Relaxed point defects in BaLu2O4 (Pnma)

Each is one defect in a periodic cell, named by the atoms that it adds and removes. Nearby atoms may have rearranged, and its site needn't be the most stable one. Unless it was free, the lattice is the bulk crystal's, which may come from another functional.

One O vacancy (Ba12Lu24O47, charge +1, atomic moments summing to 0.4 μB), relaxed in r2SCAN:
83
Lattice="0 -10.1355 0 -10.2987 0 0 0 0 -11.9304" pbc="T T T"
O -9.132 -7.599 -11.747
O -9.133 -4.222 -11.739
O -9.132 -0.847 -11.747
O -5.86 -7.599 -11.044
O -5.864 -4.222 -11.042
O -5.86 -0.847 -11.044
Lu -0.804 -7.589 -10.658
Lu -0.804 -0.856 -10.658
Lu -4.385 -9.29 -10.607
Lu -4.399 -5.909 -10.611
Lu -0.8 -4.222 -10.635
Lu -4.399 -2.536 -10.611
Ba -7.728 -9.29 -10.186
O -2.981 -7.601 -10.085
Ba -7.758 -5.912 -10.138
O -2.981 -4.223 -10.075
Ba -7.758 -2.533 -10.137
O -2.981 -0.844 -10.085
O -0.178 -9.29 -9.345
O -0.199 -5.923 -9.316
O -0.199 -2.522 -9.316
O -5.331 -9.291 -8.558
O -5.336 -5.912 -8.556
O -5.335 -2.533 -8.556
O -8.131 -7.602 -7.826
Ba -2.604 -5.916 -7.76
O -8.14 -4.223 -7.795
Ba -2.604 -2.529 -7.76
O -8.131 -0.844 -7.826
Ba -2.612 -9.29 -7.738
Lu -9.547 -9.29 -7.409
Lu -5.948 -7.602 -7.258
Lu -9.534 -5.912 -7.272
Lu -5.949 -4.223 -7.257
Lu -9.535 -2.533 -7.272
Lu -5.948 -0.843 -7.259
O -0.655 -7.666 -6.783
O -0.71 -4.223 -6.848
O -0.654 -0.779 -6.783
O -3.97 -7.602 -6.164
O -3.982 -4.222 -6.172
O -3.97 -0.844 -6.164
O -6.331 -5.919 -5.755
O -6.332 -2.526 -5.755
O -6.334 -9.29 -5.747
O -9.598 -5.913 -5.071
O -9.599 -2.532 -5.071
Lu -4.352 -9.29 -4.674
Lu -4.37 -5.908 -4.679
Lu -0.739 -4.223 -4.652
Lu -4.37 -2.538 -4.679
Lu -0.833 -7.521 -4.618
Lu -0.833 -0.925 -4.617
Ba -7.675 -7.588 -4.162
Ba -7.689 -4.223 -4.164
Ba -7.675 -0.858 -4.163
O -2.132 -9.291 -4.139
O -2.172 -5.903 -4.126
O -2.172 -2.543 -4.125
O -4.961 -7.602 -3.367
O -4.962 -4.223 -3.368
O -4.961 -0.842 -3.367
O -10.093 -7.622 -2.65
O -10.094 -0.824 -2.65
O -10.115 -4.223 -2.602
O -7.315 -5.915 -1.853
O -7.315 -2.531 -1.854
O -7.314 -9.29 -1.849
Ba -2.56 -7.605 -1.767
Ba -2.546 -4.222 -1.786
Ba -2.56 -0.841 -1.767
Lu -9.5 -9.29 -1.293
Lu -5.904 -7.599 -1.311
Lu -9.496 -5.91 -1.296
Lu -5.902 -4.223 -1.313
Lu -9.496 -2.535 -1.296
Lu -5.904 -0.847 -1.311
O -4.436 -9.29 -0.88
O -4.437 -5.911 -0.883
O -4.437 -2.534 -0.883
O -1.172 -9.29 -0.208
O -1.168 -5.913 -0.205
O -1.169 -2.532 -0.205

One Ba vacancy (Ba11Lu24O48, charge -2), loosely relaxed in r2SCAN:
83
Lattice="0 -10.1355 0 -10.2987 0 0 0 0 -11.9304" pbc="T T T"
O -9.187 -7.55 -11.778
O -9.187 -0.89 -11.778
O -9.121 -4.222 -11.728
O -5.82 -7.546 -11.084
O -5.82 -0.894 -11.081
O -5.874 -4.22 -11.037
Lu -4.587 -9.287 -10.573
Lu -0.803 -7.622 -10.636
Lu -4.397 -5.907 -10.634
Lu -0.772 -4.22 -10.64
Lu -4.396 -2.533 -10.632
Lu -0.804 -0.824 -10.637
O -3.007 -7.601 -10.105
Ba -7.759 -6.129 -10.124
O -2.971 -4.221 -10.077
Ba -7.762 -2.312 -10.123
O -3.008 -0.84 -10.103
O -0.313 -9.288 -9.299
O -0.201 -5.921 -9.327
O -0.201 -2.519 -9.326
O -5.331 -5.921 -8.553
O -5.331 -2.52 -8.554
O -5.251 -9.289 -8.474
Ba -2.593 -9.288 -7.786
Ba -2.614 -5.921 -7.781
O -8.147 -4.223 -7.771
Ba -2.613 -2.521 -7.782
O -8.141 -7.543 -7.672
O -8.143 -0.899 -7.671
Lu -9.489 -9.289 -7.403
Lu -5.96 -7.613 -7.259
Lu -9.564 -5.905 -7.269
Lu -5.969 -4.22 -7.273
Lu -9.561 -2.545 -7.27
Lu -5.959 -0.828 -7.26
O -0.727 -7.583 -6.855
O -0.722 -0.857 -6.855
O -0.751 -4.221 -6.841
O -3.979 -7.59 -6.16
O -3.976 -4.22 -6.179
O -3.978 -0.851 -6.161
O -6.307 -5.897 -5.752
O -6.308 -2.545 -5.751
O -6.308 -9.289 -5.743
O -9.581 -9.289 -5.142
O -9.592 -5.898 -5.072
O -9.592 -2.545 -5.073
Lu -4.342 -9.289 -4.682
Lu -0.738 -7.615 -4.664
Lu -4.35 -5.908 -4.679
Lu -4.351 -2.532 -4.679
Lu -0.737 -0.827 -4.663
Lu -0.763 -4.222 -4.644
Ba -7.704 -7.602 -4.194
Ba -7.685 -4.221 -4.172
Ba -7.702 -0.84 -4.191
O -2.158 -9.289 -4.129
O -2.162 -5.918 -4.124
O -2.161 -2.523 -4.127
O -4.941 -7.597 -3.37
O -4.963 -4.22 -3.368
O -4.941 -0.843 -3.369
O -10.092 -7.615 -2.614
O -10.122 -4.219 -2.613
O -10.092 -0.827 -2.614
O -7.283 -9.287 -1.917
O -7.313 -5.909 -1.867
O -7.316 -2.533 -1.867
Ba -2.527 -7.61 -1.775
Ba -2.543 -4.217 -1.807
Ba -2.526 -0.83 -1.775
Lu -5.902 -7.604 -1.318
Lu -9.505 -5.912 -1.295
Lu -5.919 -4.22 -1.29
Lu -9.505 -2.526 -1.293
Lu -5.903 -0.839 -1.315
Lu -9.411 -9.287 -1.192
O -4.453 -9.289 -0.895
O -4.424 -5.888 -0.909
O -4.426 -2.55 -0.908
O -1.15 -9.288 -0.207
O -1.191 -5.889 -0.21
O -1.192 -2.548 -0.21

One Lu vacancy (Ba12Lu23O48, charge -3), loosely relaxed in r2SCAN:
83
Lattice="0 -10.1355 0 -10.2987 0 0 0 0 -11.9304" pbc="T T T"
O -9.148 -7.606 -11.721
O -9.15 -4.225 -11.73
O -9.148 -0.843 -11.722
O -5.864 -4.224 -11.071
O -5.894 -7.589 -11.039
O -5.894 -0.859 -11.039
Lu -0.857 -7.601 -10.704
Lu -0.8 -4.225 -10.655
Lu -0.856 -0.848 -10.704
Lu -4.498 -9.291 -10.555
Lu -4.408 -5.92 -10.633
Lu -4.408 -2.528 -10.633
O -2.992 -4.224 -10.174
O -3.027 -7.595 -10.139
Ba -7.755 -5.926 -10.146
Ba -7.755 -2.524 -10.146
O -3.027 -0.853 -10.139
Ba -8.072 -9.292 -9.609
O -0.367 -9.292 -9.5
O -0.224 -5.928 -9.372
O -0.224 -2.52 -9.372
O -5.287 -5.876 -8.568
O -5.287 -2.572 -8.569
O -5.377 -9.291 -8.543
O -7.957 -7.319 -7.897
O -7.958 -1.13 -7.897
Ba -2.628 -5.891 -7.788
O -8.139 -4.224 -7.812
Ba -2.628 -2.56 -7.788
Ba -2.222 -9.291 -7.678
Lu -5.901 -7.577 -7.265
Lu -9.559 -5.977 -7.291
Lu -5.989 -4.224 -7.254
Lu -9.56 -2.472 -7.291
Lu -5.902 -0.87 -7.266
O -0.715 -4.225 -6.855
O -0.858 -7.369 -6.762
O -0.858 -1.08 -6.762
O -3.943 -7.582 -6.145
O -3.966 -4.224 -6.144
O -3.943 -0.866 -6.145
O -6.277 -9.292 -5.78
O -6.276 -5.896 -5.738
O -6.276 -2.552 -5.739
O -9.53 -5.901 -5.059
O -9.53 -2.547 -5.059
O -9.619 -9.292 -4.854
Lu -4.322 -9.292 -4.719
Lu -0.699 -7.627 -4.658
Lu -4.316 -5.916 -4.672
Lu -0.735 -4.225 -4.681
Lu -4.316 -2.533 -4.672
Lu -0.699 -0.823 -4.658
Ba -7.692 -7.626 -4.227
Ba -7.675 -4.223 -4.172
Ba -7.692 -0.823 -4.227
O -2.165 -9.292 -4.132
O -2.149 -5.889 -4.062
O -2.149 -2.56 -4.063
O -4.947 -7.611 -3.361
O -4.946 -4.224 -3.355
O -4.947 -0.837 -3.361
O -10.081 -4.225 -2.606
O -10.116 -7.573 -2.548
O -10.116 -0.876 -2.548
O -7.306 -9.292 -1.903
Ba -2.554 -7.605 -1.831
O -7.309 -5.911 -1.84
Ba -2.535 -4.223 -1.818
O -7.31 -2.537 -1.84
Ba -2.553 -0.843 -1.831
Lu -9.471 -9.292 -1.271
Lu -5.92 -7.62 -1.299
Lu -9.5 -5.917 -1.29
Lu -5.896 -4.224 -1.327
Lu -9.5 -2.533 -1.291
Lu -5.92 -0.829 -1.299
O -4.468 -9.292 -0.868
O -4.448 -5.922 -0.902
O -4.448 -2.526 -0.902
O -1.197 -9.292 -0.303
O -1.192 -5.892 -0.252
O -1.192 -2.556 -0.252

One Lu vacancy (Ba12Lu23O48, charge -2, atomic moments summing to 0.9 μB), relaxed in r2SCAN:
83
Lattice="0 -10.1355 0 -10.2987 0 0 0 0 -11.9304" pbc="T T T"
O -9.142 -4.225 -11.765
O -9.147 -7.597 -11.74
O -9.146 -0.851 -11.74
O -5.869 -4.224 -11.067
O -5.899 -7.591 -11.031
O -5.899 -0.857 -11.031
Lu -0.856 -7.602 -10.701
Lu -0.797 -4.224 -10.666
Lu -0.857 -0.848 -10.702
Lu -4.5 -9.292 -10.55
Lu -4.409 -5.917 -10.628
Lu -4.41 -2.531 -10.628
Ba -7.753 -5.925 -10.152
O -2.981 -4.224 -10.171
Ba -7.753 -2.524 -10.151
O -3.024 -7.593 -10.137
O -3.024 -0.854 -10.137
Ba -8.08 -9.293 -9.576
O -0.372 -9.292 -9.502
O -0.217 -5.923 -9.373
O -0.217 -2.526 -9.372
O -5.277 -5.875 -8.558
O -5.275 -2.574 -8.557
O -5.345 -9.292 -8.523
O -7.947 -7.315 -7.881
O -7.947 -1.134 -7.88
Ba -2.616 -5.893 -7.782
O -8.137 -4.224 -7.801
Ba -2.615 -2.552 -7.782
Ba -2.252 -9.293 -7.689
Lu -5.892 -7.577 -7.263
Lu -9.545 -5.975 -7.291
Lu -9.544 -2.476 -7.29
Lu -5.893 -0.872 -7.263
Lu -5.98 -4.223 -7.249
O -0.713 -4.223 -6.854
O -0.837 -7.4 -6.751
O -0.832 -1.045 -6.75
O -3.929 -7.583 -6.137
O -3.958 -4.224 -6.147
O -3.928 -0.864 -6.137
O -6.284 -9.292 -5.768
O -6.274 -5.897 -5.728
O -6.275 -2.552 -5.728
O -9.555 -5.907 -5.059
O -9.554 -2.542 -5.057
O -9.672 -9.292 -4.903
Lu -4.327 -9.292 -4.708
Lu -0.785 -7.562 -4.651
Lu -4.325 -5.91 -4.67
Lu -0.734 -4.226 -4.681
Lu -4.325 -2.537 -4.67
Lu -0.783 -0.889 -4.648
Ba -7.673 -7.609 -4.228
Ba -7.686 -4.225 -4.181
Ba -7.671 -0.84 -4.227
O -2.168 -9.292 -4.106
O -2.153 -5.887 -4.062
O -2.153 -2.562 -4.061
O -4.954 -7.605 -3.362
O -4.945 -4.224 -3.354
O -4.954 -0.842 -3.362
O -10.067 -7.617 -2.617
O -10.089 -4.225 -2.615
O -10.069 -0.832 -2.615
O -7.304 -9.292 -1.914
O -7.312 -5.912 -1.863
O -7.313 -2.536 -1.863
Ba -2.569 -7.615 -1.806
Ba -2.541 -4.224 -1.809
Ba -2.57 -0.833 -1.805
Lu -5.929 -7.618 -1.294
Lu -9.497 -5.918 -1.31
Lu -5.901 -4.224 -1.328
Lu -9.498 -2.531 -1.31
Lu -5.929 -0.831 -1.294
Lu -9.453 -9.292 -1.248
O -4.474 -9.292 -0.863
O -4.455 -5.924 -0.895
O -4.454 -2.525 -0.895
O -1.189 -9.292 -0.301
O -1.18 -5.9 -0.268
O -1.181 -2.549 -0.268

One interstitial O atom (Ba12Lu24O49, charge -2), relaxed in r2SCAN:
85
Lattice="0 -10.1355 0 -10.2987 0 0 0 0 -11.9304" pbc="T T T"
O -9.133 -7.583 -11.765
O -9.133 -4.242 -11.764
O -9.097 -0.845 -11.832
O -5.856 -7.586 -11.085
O -5.857 -4.239 -11.085
O -5.857 -0.845 -11.085
Lu -0.855 -7.585 -10.71
Lu -4.426 -5.912 -10.651
Lu -0.855 -4.24 -10.709
Lu -4.39 -9.303 -10.629
Lu -4.389 -2.522 -10.63
Lu -0.583 -0.845 -10.441
Ba -7.75 -9.26 -10.234
O -3.032 -7.579 -10.15
O -3.032 -4.245 -10.15
Ba -7.751 -2.565 -10.231
Ba -7.785 -5.914 -10.143
O -2.981 -0.846 -10.111
O -0.193 -5.913 -9.386
O -0.471 -9.083 -9.288
O -0.469 -2.742 -9.288
O -9.126 -0.844 -8.988
O -5.381 -9.309 -8.578
O -5.35 -5.913 -8.583
O -5.38 -2.517 -8.578
Ba -2.619 -9.274 -7.774
O -8.131 -7.623 -7.839
Ba -2.592 -5.913 -7.814
O -8.131 -4.204 -7.839
Ba -2.618 -2.552 -7.773
Lu -9.534 -9.4 -7.37
Lu -9.534 -2.425 -7.369
Lu -5.956 -7.606 -7.264
Lu -9.57 -5.912 -7.306
Lu -5.955 -4.22 -7.264
Lu -5.943 -0.845 -7.182
O -0.727 -7.566 -6.856
O -0.729 -4.261 -6.856
O -8.04 -0.846 -6.818
O -0.808 -0.846 -6.847
O -3.947 -7.575 -6.188
O -3.947 -4.251 -6.188
O -3.974 -0.845 -6.137
O -6.317 -5.913 -5.776
O -6.221 -9.202 -5.72
O -6.22 -2.625 -5.72
O -9.632 -9.267 -5.086
O -9.561 -5.913 -5.098
O -9.633 -2.559 -5.086
Lu -4.317 -9.285 -4.661
Lu -0.745 -7.606 -4.694
Lu -4.326 -5.913 -4.709
Lu -0.745 -4.219 -4.694
Lu -4.317 -2.541 -4.661
Lu -0.76 -0.845 -4.665
Ba -7.715 -0.845 -4.276
Ba -7.692 -7.613 -4.202
Ba -7.692 -4.214 -4.202
O -2.15 -9.282 -4.107
O -2.165 -5.913 -4.11
O -2.15 -2.544 -4.106
O -4.93 -7.59 -3.369
O -4.93 -4.235 -3.369
O -4.937 -0.845 -3.366
O -10.091 -7.597 -2.629
O -10.093 -4.229 -2.629
O -10.115 -0.845 -2.623
O -7.298 -9.272 -1.852
O -7.299 -5.913 -1.88
O -7.298 -2.554 -1.853
Ba -2.533 -7.609 -1.838
Ba -2.533 -4.216 -1.837
Ba -2.49 -0.844 -1.693
Lu -5.905 -0.846 -1.359
Lu -9.505 -9.294 -1.322
Lu -5.889 -7.597 -1.339
Lu -9.495 -5.913 -1.326
Lu -5.889 -4.229 -1.339
Lu -9.505 -2.532 -1.321
O -4.429 -9.29 -0.896
O -4.425 -5.912 -0.919
O -4.429 -2.536 -0.897
O -1.192 -5.913 -0.307
O -1.133 -9.288 -0.221
O -1.134 -2.536 -0.219

One interstitial O atom (Ba12Lu24O49, charge -1, atomic moments summing to 0.9 μB), loosely relaxed in r2SCAN:
85
Lattice="0 -10.1355 0 -10.2987 0 0 0 0 -11.9304" pbc="T T T"
O -9.169 -7.579 -11.776
O -9.168 -4.247 -11.776
O -9.158 -0.845 -11.784
O -5.845 -7.576 -11.09
O -5.846 -4.25 -11.089
O -5.859 -0.845 -11.09
Lu -0.825 -7.601 -10.67
Lu -4.392 -5.912 -10.651
Lu -0.826 -4.225 -10.669
Lu -4.41 -9.295 -10.631
Lu -4.41 -2.53 -10.631
Lu -0.795 -0.845 -10.646
Ba -7.752 -9.238 -10.277
Ba -7.753 -2.586 -10.278
Ba -7.764 -5.916 -10.15
O -2.999 -7.607 -10.114
O -3 -4.218 -10.114
O -2.998 -0.845 -10.124
O -0.237 -9.269 -9.362
O -0.193 -5.913 -9.365
O -0.237 -2.556 -9.362
O -5.363 -9.294 -8.59
O -5.337 -5.913 -8.601
O -5.364 -2.533 -8.59
O -8.198 -0.847 -8.519
Ba -2.615 -9.295 -7.784
O -8.13 -7.602 -7.827
Ba -2.609 -5.911 -7.798
O -8.13 -4.225 -7.828
Ba -2.616 -2.531 -7.784
Lu -9.509 -9.327 -7.3
Lu -5.941 -7.605 -7.283
Lu -9.555 -5.912 -7.302
Lu -5.941 -4.221 -7.282
Lu -9.508 -2.497 -7.3
Lu -6.071 -0.845 -7.268
O -0.717 -7.6 -6.883
O -0.716 -4.225 -6.883
O -0.747 -0.846 -6.886
O -8.216 -0.843 -6.547
O -3.953 -7.586 -6.198
O -3.953 -4.239 -6.197
O -4.038 -0.845 -6.211
O -6.276 -9.22 -5.764
O -6.325 -5.913 -5.788
O -6.277 -2.605 -5.764
O -9.651 -9.234 -5.055
O -9.602 -5.912 -5.104
O -9.65 -2.592 -5.055
Lu -4.357 -9.294 -4.712
Lu -0.786 -7.603 -4.689
Lu -4.357 -5.913 -4.705
Lu -0.787 -4.222 -4.689
Lu -4.357 -2.532 -4.712
Lu -0.748 -0.845 -4.685
Ba -7.705 -7.609 -4.207
Ba -7.704 -4.218 -4.208
O -2.179 -9.304 -4.147
O -2.194 -5.913 -4.122
O -2.179 -2.521 -4.148
Ba -7.694 -0.845 -4.132
O -4.956 -7.603 -3.388
O -4.956 -4.222 -3.389
O -4.96 -0.845 -3.386
O -10.139 -7.595 -2.625
O -10.139 -4.231 -2.624
O -10.125 -0.845 -2.625
O -7.318 -5.913 -1.871
O -7.321 -9.278 -1.828
Ba -2.549 -7.604 -1.836
Ba -2.549 -4.219 -1.836
O -7.322 -2.549 -1.828
Ba -2.549 -0.847 -1.822
Lu -5.897 -7.596 -1.355
Lu -5.896 -4.231 -1.355
Lu -9.528 -9.286 -1.337
Lu -9.518 -5.913 -1.326
Lu -9.528 -2.54 -1.336
Lu -5.899 -0.846 -1.34
O -4.441 -9.291 -0.908
O -4.429 -5.913 -0.923
O -4.442 -2.535 -0.908
O -1.181 -9.291 -0.237
O -1.204 -5.913 -0.242
O -1.181 -2.535 -0.236

One interstitial Ba atom (Ba13Lu24O48, charge +2), loosely relaxed in r2SCAN:
85
Lattice="0 -10.1355 0 -10.2987 0 0 0 0 -11.9304" pbc="T T T"
O -9.118 -0.933 -11.838
O -9.069 -7.618 -11.712
O -9.151 -4.4 -11.546
O -5.923 -0.932 -11.084
O -5.845 -7.634 -11.026
O -5.741 -4.359 -11.049
Lu -0.772 -0.871 -10.672
Lu -4.399 -9.347 -10.602
Lu -0.77 -7.619 -10.616
Lu -0.779 -4.245 -10.579
Lu -4.394 -2.581 -10.624
Lu -4.325 -5.992 -10.541
Ba -7.741 -9.323 -10.18
O -2.981 -0.893 -10.175
O -2.951 -7.693 -10.065
O -2.971 -4.242 -10.094
Ba -7.704 -5.958 -10.03
O -0.115 -9.342 -9.35
O -0.197 -5.917 -9.281
O -0.2 -2.526 -9.278
Ba -7.819 -2.41 -9.318
O -5.328 -9.328 -8.576
O -5.286 -5.903 -8.538
O -5.314 -2.529 -8.532
Ba -2.573 -9.263 -7.784
O -8.119 -7.588 -7.77
Ba -2.564 -5.902 -7.751
Ba -2.626 -2.526 -7.83
O -8.125 -4.196 -7.582
O -8.125 -0.817 -7.466
Lu -9.553 -9.242 -7.276
Lu -5.918 -7.597 -7.265
Lu -9.534 -5.907 -7.244
Lu -5.859 -4.252 -7.159
Lu -5.822 -0.802 -7.158
Lu -9.71 -2.522 -7.068
O -0.71 -7.573 -6.842
O -0.743 -4.21 -6.798
O -0.757 -0.827 -6.848
O -3.926 -7.593 -6.192
O -3.894 -4.208 -6.154
O -3.881 -0.825 -6.139
O -6.224 -9.225 -5.776
O -6.252 -5.927 -5.753
O -6.217 -2.529 -5.736
O -9.644 -9.241 -5.094
O -9.585 -5.879 -5.06
O -9.686 -2.496 -4.945
Lu -4.304 -9.227 -4.671
Lu -4.269 -5.944 -4.707
Lu -4.273 -2.523 -4.663
Lu -0.898 -0.758 -4.675
Lu -0.72 -7.57 -4.639
Lu -0.792 -4.245 -4.619
Ba -7.747 -0.729 -4.419
Ba -7.661 -7.548 -4.166
Ba -7.671 -4.187 -4.195
O -2.18 -9.205 -4.11
O -2.14 -5.913 -4.069
O -2.136 -2.52 -3.987
O -4.837 -4.259 -3.43
O -4.871 -0.8 -3.399
O -4.95 -7.565 -3.339
O -0.039 -0.61 -2.656
O -10.044 -7.559 -2.581
O -10.13 -4.259 -2.568
O -7.583 -2.216 -2.425
O -7.294 -9.235 -1.866
Ba -2.465 -7.658 -1.803
O -7.224 -5.791 -1.762
Ba -2.412 -4.273 -1.752
Lu -9.803 -2.326 -1.684
Ba -2.611 -0.841 -1.741
Lu -5.47 -4.56 -1.465
Lu -5.857 -0.737 -1.522
Lu -9.479 -9.228 -1.295
Lu -5.896 -7.653 -1.277
Lu -9.465 -5.914 -1.23
O -4.474 -9.31 -0.891
O -4.564 -2.588 -0.934
O -4.259 -6.079 -0.844
O -1.158 -2.539 -0.264
O -1.123 -9.293 -0.176
O -1.131 -5.945 -0.174
Ba -7.412 -2.912 -0.232

One interstitial Lu atom (Ba12Lu25O48, charge +3), loosely relaxed in r2SCAN:
85
Lattice="0 -10.1355 0 -10.2987 0 0 0 0 -11.9304" pbc="T T T"
O -9.033 -4.03 -11.777
O -9.034 -1.039 -11.779
O -9.056 -7.603 -11.725
O -6.056 -4.061 -11.171
O -6.056 -1.008 -11.171
O -5.867 -7.602 -11.048
Lu -4.415 -2.534 -10.662
Lu -4.384 -9.264 -10.598
Lu -0.735 -7.603 -10.64
Lu -4.384 -5.94 -10.598
Lu -0.781 -4.208 -10.648
Lu -0.781 -0.861 -10.648
O -2.987 -7.602 -10.156
O -3.004 -4.221 -10.198
O -3.004 -0.848 -10.197
Ba -7.743 -9.313 -10.144
Ba -7.742 -5.895 -10.145
O -0.132 -9.333 -9.35
O -0.131 -5.872 -9.35
Ba -7.833 -2.534 -9.275
O -0.23 -2.535 -9.289
O -5.349 -9.33 -8.606
O -5.349 -5.875 -8.606
O -5.317 -2.535 -8.549
Ba -2.567 -9.286 -7.79
O -8.125 -7.603 -7.806
Ba -2.567 -5.918 -7.791
Ba -2.643 -2.536 -7.848
O -8.134 -4.217 -7.502
O -8.135 -0.853 -7.502
Lu -9.538 -9.272 -7.255
Lu -5.937 -7.602 -7.285
Lu -9.537 -5.934 -7.255
Lu -5.843 -4.259 -7.159
Lu -5.844 -0.81 -7.16
Lu -9.742 -2.535 -7.062
O -0.712 -7.602 -6.852
O -0.761 -4.235 -6.817
O -0.763 -0.835 -6.817
O -3.936 -7.602 -6.223
O -3.885 -4.237 -6.172
O -3.886 -0.833 -6.172
O -6.255 -9.259 -5.773
O -6.254 -5.946 -5.773
O -6.222 -2.535 -5.737
O -9.594 -9.289 -5.072
O -9.593 -5.916 -5.072
O -9.661 -2.535 -4.948
Lu -4.286 -9.243 -4.705
Lu -4.286 -5.962 -4.704
Lu -4.258 -2.535 -4.689
Lu -0.715 -7.602 -4.643
Lu -0.829 -4.276 -4.635
Lu -0.829 -0.794 -4.635
Ba -7.704 -4.24 -4.271
Ba -7.704 -0.829 -4.272
Ba -7.651 -7.603 -4.188
O -2.154 -9.249 -4.078
O -2.154 -5.955 -4.078
O -2.132 -2.535 -4
O -4.875 -4.252 -3.45
O -4.874 -0.817 -3.451
O -4.917 -7.602 -3.343
O -10.048 -7.603 -2.575
O -10.175 -4.329 -2.618
O -10.175 -0.742 -2.617
O -7.349 -2.535 -2.046
O -7.267 -9.305 -1.875
O -7.267 -5.9 -1.875
Ba -2.49 -7.601 -1.783
Ba -2.528 -4.263 -1.775
Ba -2.527 -0.808 -1.777
Lu -9.813 -2.536 -1.57
Lu -5.72 -4.376 -1.531
Lu -5.72 -0.694 -1.532
Lu -9.448 -9.27 -1.308
Lu -5.913 -7.603 -1.314
Lu -9.449 -5.936 -1.307
O -4.423 -9.279 -0.864
O -4.423 -5.927 -0.863
O -4.488 -2.534 -0.95
O -1.198 -2.534 -0.259
O -1.071 -9.307 -0.185
O -1.071 -5.899 -0.186
Lu -7.449 -2.534 -0.026

O in place of one Ba atom (Ba11Lu24O49, charge -2), loosely relaxed in r2SCAN:
84
Lattice="0 -10.1355 0 -10.2987 0 0 0 0 -11.9304" pbc="T T T"
O -9.175 -7.563 -11.808
O -9.12 -4.231 -11.76
O -9.174 -0.908 -11.807
O -5.811 -7.569 -11.114
O -5.876 -4.241 -11.069
O -5.824 -0.905 -11.102
Lu -0.792 -7.642 -10.672
Lu -4.395 -5.93 -10.675
Lu -0.778 -4.232 -10.688
Lu -4.403 -2.55 -10.657
Lu -0.796 -0.844 -10.673
Lu -4.573 -9.309 -10.599
Ba -7.753 -6.112 -10.162
O -2.992 -0.874 -10.162
O -2.993 -7.607 -10.143
O -2.975 -4.239 -10.115
Ba -7.764 -2.323 -10.136
O -0.197 -5.934 -9.363
O -0.202 -2.543 -9.354
O -0.337 -9.317 -9.325
O -5.331 -5.939 -8.581
O -5.335 -2.551 -8.579
O -5.123 -9.353 -8.485
O -7.803 -8.249 -8.468
Ba -2.569 -9.311 -7.805
Ba -2.658 -5.935 -7.828
O -8.168 -4.245 -7.778
Ba -2.628 -2.532 -7.82
O -8.14 -0.96 -7.658
Lu -9.5 -9.343 -7.434
Lu -5.883 -7.661 -7.304
O -8.128 -7.406 -7.253
Lu -9.689 -5.812 -7.3
Lu -5.973 -4.248 -7.283
Lu -9.565 -2.541 -7.289
Lu -5.947 -0.854 -7.29
O -0.731 -7.581 -6.892
O -0.796 -4.209 -6.854
O -0.707 -0.871 -6.881
O -3.953 -7.612 -6.184
O -3.968 -4.236 -6.203
O -3.968 -0.881 -6.172
O -6.286 -9.313 -5.781
O -6.268 -5.908 -5.763
O -6.3 -2.566 -5.772
O -9.59 -9.309 -5.168
O -9.611 -5.89 -5.106
O -9.598 -2.564 -5.094
Lu -4.333 -9.315 -4.698
Lu -0.736 -7.623 -4.694
Lu -4.341 -5.924 -4.691
Lu -4.347 -2.553 -4.698
Lu -0.738 -0.84 -4.677
Lu -0.779 -4.223 -4.642
Ba -7.697 -7.617 -4.252
O -2.152 -9.302 -4.151
Ba -7.685 -4.241 -4.197
Ba -7.698 -0.853 -4.223
O -2.156 -5.931 -4.13
O -2.164 -2.533 -4.125
O -4.939 -7.62 -3.397
O -4.956 -4.24 -3.387
O -4.944 -0.863 -3.39
O -10.088 -7.63 -2.647
O -10.127 -4.236 -2.634
O -10.092 -0.84 -2.641
O -7.282 -9.306 -1.958
O -7.31 -5.928 -1.894
O -7.312 -2.548 -1.898
Ba -2.525 -7.629 -1.811
Ba -2.556 -4.238 -1.818
Ba -2.532 -0.85 -1.799
Lu -5.9 -7.63 -1.349
Lu -9.5 -5.936 -1.324
Lu -5.922 -4.237 -1.323
Lu -9.499 -2.543 -1.324
Lu -5.905 -0.849 -1.339
Lu -9.4 -9.302 -1.217
O -4.447 -9.31 -0.927
O -4.428 -5.911 -0.941
O -4.434 -2.564 -0.931
O -1.146 -9.304 -0.237
O -1.191 -5.912 -0.242
O -1.188 -2.567 -0.245
